Relaxed structures: Pm-3n Nb3Sn(110) on Pnnm FeP2(010)

2 cells of Nb3Sn(110) on 6 of FeP2(010), with [001] along [001]; the film is strained by +2.5% and −1.4% in the plane and −0.2% along its normal. The learned potential PET-MAD placed the film on the substrate, for up to three pairs of terminations. DFT then relaxed up to 6 Å on each side of the interface, with the rest of the substrate held and the rest of the film rigid, and the same atoms of each slab alone.

The interface (48 Fe, 48 Nb, 96 P and 16 Sn atoms), relaxed in r2SCAN+rVV10:
208
Lattice="5.4215 0 0 0 14.7548 0 0 0 50.4" pbc="T T F"
P 0.001 4.105 7.053
P 2.712 4.105 7.053
P 0.001 9.023 7.053
P 2.712 9.023 7.053
P 0.001 13.942 7.053
P 2.712 13.942 7.053
Fe 1.354 2.541 7.887
Fe 4.065 2.541 7.887
Fe 1.354 7.459 7.887
Fe 4.065 7.459 7.887
Fe 1.354 12.377 7.887
Fe 4.065 12.377 7.887
P 0.001 0.899 8.499
P 2.711 0.899 8.499
P 0.001 5.817 8.499
P 2.711 5.817 8.499
P 0.001 10.736 8.499
P 2.711 10.736 8.499
P 1.355 3.309 9.87
P 4.066 3.309 9.87
P 1.355 8.227 9.87
P 4.066 8.227 9.87
P 1.355 13.146 9.87
P 4.066 13.146 9.87
Fe 0.001 0.005 10.586
Fe 2.711 0.005 10.586
Fe 0.001 4.923 10.586
Fe 2.711 4.923 10.586
Fe 0.001 9.842 10.586
Fe 2.711 9.842 10.586
P 1.356 1.607 11.315
P 4.067 1.607 11.315
P 1.356 6.525 11.315
P 4.067 6.525 11.315
P 1.356 11.443 11.315
P 4.067 11.443 11.315
P 0 4.078 12.641
P 2.711 4.078 12.641
P 0 8.996 12.641
P 2.711 8.996 12.641
P 0 13.915 12.641
P 2.711 13.915 12.641
Fe 1.355 2.459 13.376
Fe 4.066 2.459 13.376
Fe 1.355 7.377 13.376
Fe 4.066 7.377 13.376
Fe 1.355 12.296 13.376
Fe 4.066 12.296 13.376
P 0 0.84 14.111
P 2.711 0.84 14.111
P 0 5.758 14.111
P 2.711 5.758 14.111
P 0 10.677 14.111
P 2.711 10.677 14.111
P 1.355 3.299 15.452
P 4.066 3.299 15.452
P 1.355 8.217 15.452
P 4.066 8.217 15.452
P 1.355 13.136 15.452
P 4.066 13.136 15.452
Fe 0 0 16.187
Fe 2.711 0 16.187
Fe 0 4.918 16.187
Fe 2.711 4.918 16.187
Fe 0 9.836 16.187
Fe 2.711 9.836 16.187
P 1.355 1.619 16.921
P 4.066 1.619 16.921
P 1.355 6.537 16.921
P 4.066 6.537 16.921
P 1.355 11.456 16.921
P 4.066 11.456 16.921
P 0 4.078 18.263
P 2.711 4.078 18.263
P 0 8.996 18.263
P 2.711 8.996 18.263
P 0 13.915 18.263
P 2.711 13.915 18.263
Fe 1.355 2.459 18.997
Fe 4.066 2.459 18.997
Fe 1.355 7.377 18.997
Fe 4.066 7.377 18.997
Fe 1.355 12.296 18.997
Fe 4.066 12.296 18.997
P 0 0.84 19.732
P 2.711 0.84 19.732
P 0 5.758 19.732
P 2.711 5.758 19.732
P 0 10.677 19.732
P 2.711 10.677 19.732
P 1.355 3.299 21.073
P 4.066 3.299 21.073
P 1.355 8.217 21.073
P 4.066 8.217 21.073
P 1.355 13.136 21.073
P 4.066 13.136 21.073
Fe 0 0 21.808
Fe 2.711 0 21.808
Fe 0 4.918 21.808
Fe 2.711 4.918 21.808
Fe 0 9.836 21.808
Fe 2.711 9.836 21.808
P 1.355 1.619 22.542
P 4.066 1.619 22.542
P 1.355 6.537 22.542
P 4.066 6.537 22.542
P 1.355 11.456 22.542
P 4.066 11.456 22.542
P 0.012 4.07 23.869
P 2.699 4.07 23.869
P 2.722 8.998 23.88
P 5.41 8.998 23.88
P 2.717 13.901 23.888
P 5.415 13.901 23.888
Fe 1.355 2.434 24.591
Fe 4.066 2.45 24.628
Fe 4.066 7.351 24.616
Fe 1.355 12.281 24.643
Fe 4.066 12.289 24.624
Fe 1.355 7.374 24.658
P 2.715 0.833 25.35
P 5.417 0.833 25.349
P 0.007 5.747 25.369
P 2.704 5.747 25.37
P 2.736 10.693 25.364
P 5.396 10.693 25.364
P 1.355 3.245 26.608
P 4.065 3.419 26.591
P 4.066 8.206 26.624
P 1.355 8.428 26.6
P 1.355 13.193 26.711
P 4.066 13.039 26.84
Fe 2.801 0.016 27.351
Fe 5.331 0.016 27.351
Fe 2.712 4.812 27.38
Fe 5.419 4.811 27.379
Fe 2.752 9.782 27.374
Fe 5.379 9.782 27.374
P 4.066 6.495 28.144
P 1.354 11.56 28.368
P 1.355 14.687 28.81
P 4.066 1.423 28.864
Nb 1.355 2.429 28.943
P 4.065 9.154 29.14
P 1.354 5.022 29.188
Nb 4.065 11.728 29.176
Nb 1.355 9.261 29.445
Nb 4.066 4.161 29.484
Nb 2.712 6.896 30.436
Nb 5.418 6.896 30.437
Nb 2.769 14.334 30.615
Nb 5.362 14.333 30.614
Nb 1.354 11.55 31.102
Nb 4.065 2.281 31.314
Nb 1.354 4.051 31.42
Nb 4.065 9.724 31.462
Sn 4.065 5.034 32.324
Sn 1.354 8.793 32.321
Sn 4.065 12.408 32.313
Sn 1.354 1.382 32.393
Nb 4.065 0.477 33.223
Nb 1.354 5.952 33.197
Nb 4.065 7.818 33.208
Nb 1.354 13.312 33.174
Nb 2.712 3.211 34.192
Nb 5.417 3.211 34.192
Nb 2.715 10.591 34.178
Nb 5.414 10.591 34.178
Nb 1.353 0.452 35.11
Nb 4.065 5.953 35.107
Nb 1.353 7.829 35.11
Nb 4.065 13.33 35.107
Sn 4.064 1.359 36.038
Sn 1.354 5.045 36.038
Sn 4.064 8.736 36.038
Sn 1.354 12.423 36.038
Nb 1.355 2.262 36.967
Nb 4.062 4.143 36.966
Nb 1.355 9.639 36.967
Nb 4.062 11.52 36.966
Nb 2.709 6.891 37.904
Nb 5.421 6.891 37.904
Nb 2.709 14.268 37.904
Nb 5.421 14.269 37.904
Nb 4.063 2.254 38.871
Nb 1.352 4.153 38.872
Nb 4.063 9.632 38.871
Nb 1.352 11.53 38.872
Sn 1.353 1.367 39.741
Sn 4.064 5.039 39.743
Sn 1.353 8.745 39.741
Sn 4.064 12.417 39.743
Nb 4.063 0.385 40.709
Nb 1.351 6.026 40.705
Nb 4.063 7.762 40.709
Nb 1.351 13.404 40.705
Nb 2.707 3.207 41.591
Nb 5.421 3.204 41.593
Nb 2.707 10.584 41.591
Nb 5.421 10.581 41.593
Nb 1.339 0.547 42.558
Nb 4.071 5.873 42.558
Nb 1.339 7.925 42.558
Nb 4.071 13.251 42.558
Sn 1.358 5.06 43.446
Sn 1.358 12.437 43.446
Sn 4.054 1.356 43.451
Sn 4.054 8.734 43.451

The strained slab of Pm-3n Nb3Sn(110) alone (48 Nb and 16 Sn atoms), relaxed in r2SCAN+rVV10:
64
Lattice="5.4215 0 0 0 14.7548 0 0 0 26.88" pbc="T T F"
Nb 1.342 1.922 6.524
Nb 4.051 4.177 6.524
Nb 1.342 9.299 6.524
Nb 4.051 11.555 6.524
Nb 2.705 6.736 7.471
Nb 5.415 6.738 7.471
Nb 2.705 14.113 7.471
Nb 5.415 14.115 7.471
Nb 4.058 2.159 8.023
Nb 1.346 3.938 8.024
Nb 4.058 9.536 8.023
Nb 1.346 11.315 8.024
Sn 1.347 1.256 9.245
Sn 4.058 4.84 9.244
Sn 1.347 8.633 9.245
Sn 4.058 12.217 9.244
Nb 4.057 0.286 10.06
Nb 1.346 5.81 10.061
Nb 4.057 7.663 10.06
Nb 1.346 13.188 10.061
Nb 2.702 3.049 11.075
Nb 5.412 3.048 11.075
Nb 2.702 10.426 11.075
Nb 5.412 10.425 11.075
Nb 1.345 0.297 11.974
Nb 4.058 5.798 11.971
Nb 1.345 7.675 11.974
Nb 4.058 13.176 11.971
Sn 4.057 1.205 12.902
Sn 1.346 4.891 12.902
Sn 4.057 8.582 12.902
Sn 1.346 12.268 12.902
Nb 1.348 2.107 13.83
Nb 4.055 3.989 13.83
Nb 1.348 9.485 13.83
Nb 4.055 11.366 13.83
Nb 2.702 6.737 14.768
Nb 5.413 6.737 14.768
Nb 2.702 14.114 14.768
Nb 5.413 14.114 14.768
Nb 4.056 2.1 15.735
Nb 1.344 3.998 15.736
Nb 4.056 9.477 15.735
Nb 1.344 11.376 15.736
Sn 1.346 1.213 16.606
Sn 4.057 4.885 16.607
Sn 1.346 8.59 16.606
Sn 4.057 12.262 16.607
Nb 4.056 0.23 17.573
Nb 1.343 5.872 17.569
Nb 4.056 7.608 17.573
Nb 1.343 13.249 17.569
Nb 5.413 3.05 18.457
Nb 2.7 3.052 18.455
Nb 2.7 10.43 18.455
Nb 5.413 10.427 18.457
Nb 1.331 0.393 19.422
Nb 4.064 5.719 19.422
Nb 1.331 7.77 19.422
Nb 4.064 13.096 19.422
Sn 4.047 1.202 20.315
Sn 1.35 4.905 20.311
Sn 4.047 8.579 20.315
Sn 1.35 12.283 20.311

The interface (48 Fe, 48 Nb, 96 P and 16 Sn atoms), relaxed in r2SCAN+rVV10:
208
Lattice="5.4215 0 0 0 14.7548 0 0 0 50.4" pbc="T T F"
P 0.001 4.105 6.812
P 2.712 4.105 6.812
P 0.001 9.023 6.812
P 2.712 9.023 6.812
P 0.001 13.942 6.812
P 2.712 13.942 6.812
Fe 1.354 2.541 7.647
Fe 4.065 2.541 7.647
Fe 1.354 7.459 7.647
Fe 4.065 7.459 7.647
Fe 1.354 12.377 7.647
Fe 4.065 12.377 7.647
P 0.001 0.899 8.258
P 2.711 0.899 8.258
P 0.001 5.817 8.258
P 2.711 5.817 8.258
P 0.001 10.736 8.258
P 2.711 10.736 8.258
P 1.355 3.309 9.63
P 4.066 3.309 9.63
P 1.355 8.227 9.63
P 4.066 8.227 9.63
P 1.355 13.146 9.63
P 4.066 13.146 9.63
Fe 0.001 0.005 10.345
Fe 2.711 0.005 10.345
Fe 0.001 4.923 10.345
Fe 2.711 4.923 10.345
Fe 0.001 9.842 10.345
Fe 2.711 9.842 10.345
P 1.356 1.607 11.074
P 4.067 1.607 11.074
P 1.356 6.525 11.074
P 4.067 6.525 11.074
P 1.356 11.443 11.074
P 4.067 11.443 11.074
P 0 4.078 12.401
P 2.711 4.078 12.401
P 0 8.996 12.401
P 2.711 8.996 12.401
P 0 13.915 12.401
P 2.711 13.915 12.401
Fe 1.355 2.459 13.135
Fe 4.066 2.459 13.135
Fe 1.355 7.377 13.135
Fe 4.066 7.377 13.135
Fe 1.355 12.296 13.135
Fe 4.066 12.296 13.135
P 0 0.84 13.87
P 2.711 0.84 13.87
P 0 5.758 13.87
P 2.711 5.758 13.87
P 0 10.677 13.87
P 2.711 10.677 13.87
P 1.355 3.299 15.211
P 4.066 3.299 15.211
P 1.355 8.217 15.211
P 4.066 8.217 15.211
P 1.355 13.136 15.211
P 4.066 13.136 15.211
Fe 0 0 15.946
Fe 2.711 0 15.946
Fe 0 4.918 15.946
Fe 2.711 4.918 15.946
Fe 0 9.836 15.946
Fe 2.711 9.836 15.946
P 1.355 1.619 16.68
P 4.066 1.619 16.68
P 1.355 6.537 16.68
P 4.066 6.537 16.68
P 1.355 11.456 16.68
P 4.066 11.456 16.68
P 0 4.078 18.022
P 2.711 4.078 18.022
P 0 8.996 18.022
P 2.711 8.996 18.022
P 0 13.915 18.022
P 2.711 13.915 18.022
Fe 1.355 2.459 18.756
Fe 4.066 2.459 18.756
Fe 1.355 7.377 18.756
Fe 4.066 7.377 18.756
Fe 1.355 12.296 18.756
Fe 4.066 12.296 18.756
P 0 0.84 19.491
P 2.711 0.84 19.491
P 0 5.758 19.491
P 2.711 5.758 19.491
P 0 10.677 19.491
P 2.711 10.677 19.491
P 1.355 3.299 20.832
P 4.066 3.299 20.832
P 1.355 8.217 20.832
P 4.066 8.217 20.832
P 1.355 13.136 20.832
P 4.066 13.136 20.832
Fe 0 0 21.567
Fe 2.711 0 21.567
Fe 0 4.918 21.567
Fe 2.711 4.918 21.567
Fe 0 9.836 21.567
Fe 2.711 9.836 21.567
P 1.355 1.619 22.301
P 4.066 1.619 22.301
P 1.355 6.537 22.301
P 4.066 6.537 22.301
P 1.355 11.456 22.301
P 4.066 11.456 22.301
P 0.021 4.088 23.643
P 2.703 4.076 23.616
P 2.743 13.891 23.633
P 5.411 13.878 23.62
P 0.019 9 23.65
P 2.692 8.999 23.651
Fe 4.078 2.472 24.315
Fe 1.357 2.428 24.38
Fe 1.351 7.369 24.376
Fe 4.063 7.375 24.404
Fe 1.374 12.295 24.422
Fe 4.078 12.252 24.421
P 0.012 0.826 25.057
P 2.751 0.851 25.077
P 2.688 5.762 25.092
P 0.02 5.77 25.155
P 0.028 10.654 25.191
P 2.697 10.653 25.189
P 4.094 3.383 26.276
P 4.061 8.401 26.308
P 1.424 13.343 26.301
P 1.339 3.294 26.474
P 1.35 8.162 26.463
P 4.115 13.106 26.454
Fe 2.773 0.041 27.141
Fe 2.701 4.852 27.088
Fe 0.074 14.73 27.128
Fe 5.393 4.877 27.175
Fe 2.714 9.712 27.246
Fe 5.401 9.71 27.232
P 4.2 1.667 27.592
P 1.444 1.594 28.017
P 4.093 11.355 27.979
Sn 3.992 6.632 28.633
P 1.364 4.974 28.84
Nb 1.267 7.487 28.84
P 3.601 3.953 28.861
P 1.265 10.032 29.17
Sn 3.995 13.803 29.186
Nb 3.951 9.326 29.616
Nb 3.328 1.774 29.831
Nb 1.238 14.438 29.795
Nb 2.471 11.83 30.672
Nb 5.245 11.784 30.654
Nb 5.086 4.531 30.795
Nb 2.394 4.547 30.971
Nb 3.847 7.281 31.486
Nb 1.155 9.019 31.496
Nb 0.996 1.711 31.644
Nb 3.796 14.652 31.809
Sn 3.85 9.975 32.538
Sn 3.77 2.65 32.634
Sn 1.079 6.402 32.625
Sn 1.085 13.672 32.583
Nb 1.135 10.859 33.416
Nb 1.062 3.545 33.468
Nb 3.815 5.491 33.453
Nb 3.792 12.738 33.471
Nb 2.424 0.775 34.443
Nb 5.149 0.802 34.441
Nb 2.463 8.202 34.429
Nb 5.176 8.182 34.427
Nb 3.807 3.55 35.367
Nb 1.094 5.426 35.369
Nb 3.807 10.927 35.367
Nb 1.094 12.804 35.369
Sn 1.095 2.643 36.297
Sn 3.806 6.334 36.297
Sn 1.095 10.02 36.297
Sn 3.806 13.711 36.297
Nb 3.804 1.74 37.226
Nb 1.097 7.237 37.226
Nb 3.804 9.118 37.226
Nb 1.097 14.614 37.226
Nb 2.45 4.488 38.164
Nb 5.162 4.488 38.164
Nb 2.45 11.866 38.164
Nb 5.162 11.866 38.164
Nb 1.091 1.738 39.144
Nb 1.091 9.115 39.144
Nb 3.804 7.212 39.164
Nb 3.804 14.589 39.164
Sn 3.804 2.657 39.972
Sn 1.095 6.335 39.966
Sn 3.804 10.034 39.972
Sn 1.095 13.713 39.966
Nb 1.092 3.627 40.982
Nb 1.092 11.004 40.982
Nb 3.805 5.37 41.122
Nb 3.805 12.747 41.122
Nb 2.435 0.834 41.804
Nb 5.168 0.827 41.804
Nb 2.435 8.212 41.804
Nb 5.168 8.204 41.804
Nb 1.102 5.465 42.694
Nb 1.102 12.842 42.694
Nb 3.802 3.392 42.761
Nb 3.802 10.77 42.761
Sn 1.092 2.655 43.731
Sn 1.092 10.033 43.731

The strained slab of Pm-3n Nb3Sn(110) alone (48 Nb and 16 Sn atoms), relaxed in r2SCAN+rVV10:
64
Lattice="5.4215 0 0 0 14.7548 0 0 0 28" pbc="T T F"
Sn 3.898 6.167 6.568
Sn 3.883 13.544 6.568
Nb 1.188 6.839 7.511
Nb 1.173 14.217 7.511
Nb 3.849 1.601 7.603
Nb 3.86 8.979 7.603
Nb 2.527 4.38 8.489
Nb 5.263 4.38 8.494
Nb 2.523 11.756 8.492
Nb 5.259 11.758 8.491
Nb 1.182 1.552 9.179
Nb 1.182 8.93 9.178
Nb 3.89 7.186 9.311
Nb 3.89 14.564 9.311
Sn 3.893 2.521 10.316
Sn 1.18 6.246 10.312
Sn 3.893 9.898 10.316
Sn 1.179 13.623 10.312
Nb 1.181 3.42 11.134
Nb 1.182 10.797 11.133
Nb 3.89 5.313 11.154
Nb 3.888 12.691 11.154
Nb 2.531 0.692 12.149
Nb 5.253 0.692 12.15
Nb 2.531 8.069 12.149
Nb 5.253 8.07 12.15
Nb 3.893 3.445 13.065
Nb 1.181 5.321 13.068
Nb 3.893 10.822 13.065
Nb 1.181 12.698 13.068
Sn 1.182 2.537 13.996
Sn 3.892 6.229 13.996
Sn 1.182 9.915 13.996
Sn 3.892 13.606 13.996
Nb 3.89 1.635 14.925
Nb 1.183 7.131 14.925
Nb 3.89 9.012 14.925
Nb 1.183 14.509 14.925
Nb 2.537 4.383 15.862
Nb 5.249 4.383 15.862
Nb 2.537 11.76 15.862
Nb 5.249 11.761 15.862
Nb 1.178 1.633 16.843
Nb 1.178 9.01 16.843
Nb 3.891 7.106 16.863
Nb 3.891 14.484 16.863
Sn 3.891 2.551 17.671
Sn 1.182 6.23 17.665
Sn 3.891 9.929 17.671
Sn 1.182 13.607 17.665
Nb 1.179 3.521 18.68
Nb 1.179 10.899 18.68
Nb 3.892 5.264 18.821
Nb 3.892 12.642 18.821
Nb 2.522 0.729 19.502
Nb 5.254 0.721 19.503
Nb 2.522 8.107 19.502
Nb 5.254 8.099 19.503
Nb 1.189 5.36 20.393
Nb 1.189 12.737 20.393
Nb 3.889 3.287 20.46
Nb 3.889 10.665 20.46
Sn 1.178 2.55 21.43
Sn 1.178 9.928 21.43
